Relaxed crystal structures

FeO (Pm-3m), relaxed in r2SCAN+U:
{"group": "Pm-3m", "cell": {"a": 4.045}, "sites": [["Fe", "3c", 0, 0.5, 0.5], ["O", "3d", 0.5, 0, 0]]}
